Relaxed structures: InBrCl2

In InBrCl2, every In atom was replaced by Ga or Y. Each began in the structure of InBrCl2, and the atoms and the lattice relaxed within its symmetry.

InBrCl2 (P1), relaxed in LDA (CP2K):
8
Lattice="3.1607 -5.568 -0.0763 3.2582 5.6242 0.0501 -2.1085 0.0491 5.9315" pbc="T T T"
In 3.157 -3.691 -0.045
In 3.223 3.772 0.029
Cl 4.298 -1.919 1.364
Cl 4.346 1.99 1.434
Br 1.017 -0.023 1.575
Br 0.017 2.007 4.39
Cl -0.068 -1.898 4.463
Cl 3.361 0.135 4.48

GaBrCl2 (P1), relaxed in HSE06+D3 (VASP):
8
Lattice="3.0371 -5.3408 -0.0906 3.1139 5.385 0.0603 -2.0236 0.0614 6.1875" pbc="T T T"
Ga 3.025 -3.539 -0.063
Ga 3.09 3.605 0.036
Cl 4.163 -1.91 1.273
Cl 4.197 1.946 1.348
Br 0.907 -0.02 1.493
Br -0.027 1.995 4.718
Cl -0.085 -1.844 4.806
Cl 3.264 0.127 4.83

GaBrCl2 (P1), relaxed in rVV10 (our DFT code):
8
Lattice="3.07 -5.3949 -0.0753 3.1498 5.4408 0.0496 -2.0423 0.0489 5.9814" pbc="T T T"
Ga 3.054 -3.572 -0.049
Cl 4.19 -1.89 1.316
Cl 4.227 1.939 1.375
Br 0.95 -0.021 1.523
Br -0.002 1.971 4.488
Cl -0.064 -1.857 4.575
Cl 3.281 0.115 4.584
Ga 1.074 3.695 6.01

GaBrCl2 (P1), relaxed in r2SCAN+D3(BJ) (our DFT code):
8
Lattice="3.0278 -5.3201 -0.0784 3.1024 5.3631 0.05 -2.0153 0.0503 6.0459" pbc="T T T"
Ga 3.014 -3.525 -0.053
Cl 4.14 -1.884 1.283
Cl 4.173 1.926 1.347
Br 0.92 -0.018 1.495
Br -0.017 1.959 4.575
Cl -0.075 -1.837 4.666
Cl 3.24 0.113 4.684
Ga 1.062 3.64 6.074

YBrCl2 (P1), relaxed in HSE06+D3 (VASP):
8
Lattice="3.4258 -6.0195 -0.0966 3.5236 6.0759 0.0491 -2.3007 0.059 6.3465" pbc="T T T"
Y 3.414 -3.988 -0.063
Y 3.493 4.073 0.027
Cl 4.705 -2.166 1.35
Cl 4.748 2.241 1.453
Br 1.007 -0.014 1.642
Br -0.051 2.235 4.749
Cl -0.156 -2.129 4.836
Cl 3.736 0.15 4.855

YBrCl2 (P1), relaxed in LDA (CP2K):
8
Lattice="3.2779 -5.8087 -0.1041 3.4581 5.9124 0.0531 -2.2361 0.0527 5.8714" pbc="T T T"
Y 3.285 -3.835 -0.047
Y 3.396 3.98 0.031
Cl 4.49 -1.979 1.322
Cl 4.587 2.157 1.446
Br 1.07 -0.032 1.604
Cl -0.183 -2.047 4.35
Br -0.002 2.117 4.331
Cl 3.592 0.213 4.374

GaBrCl2 (P1), held on the lattice of InBrCl2, relaxed in HSE06+D3 (VASP):
8
Lattice="3.2342 -5.6826 -0.0725 3.314 5.7286 0.0449 -2.1508 0.0448 6.3076" pbc="T T T"
Ga 3.208 -3.756 -0.051
Ga 3.287 3.835 0.025
Cl 4.482 -2.132 1.265
Cl 4.528 2.175 1.328
Br 0.838 -0.022 1.468
Cl -0.132 -2.092 4.948
Br -0.07 2.2 4.863
Cl 3.6 0.11 4.966

GaBrCl2 (P1), held on the lattice of InBrCl2, relaxed in rVV10 (our DFT code):
8
Lattice="3.2451 -5.7086 -0.0725 3.3407 5.7637 0.0416 -2.1674 0.0428 6.0546" pbc="T T T"
Ga 3.22 -3.771 -0.053
Ga 3.301 3.864 0.025
Cl 4.483 -2.096 1.298
Cl 4.538 2.162 1.357
Br 0.877 -0.022 1.509
Br -0.046 2.174 4.579
Cl -0.119 -2.078 4.659
Cl 3.586 0.115 4.667

GaBrCl2 (P1), held on the lattice of InBrCl2, relaxed in r2SCAN+D3(BJ) (our DFT code):
8
Lattice="3.2155 -5.651 -0.072 3.2994 5.6995 0.0402 -2.1445 0.0425 6.1396" pbc="T T T"
Ga 3.193 -3.737 -0.052
Ga 3.272 3.815 0.022
Cl 4.451 -2.101 1.266
Cl 4.496 2.155 1.328
Br 0.85 -0.019 1.475
Br -0.066 2.17 4.688
Cl -0.131 -2.07 4.774
Cl 3.561 0.109 4.79
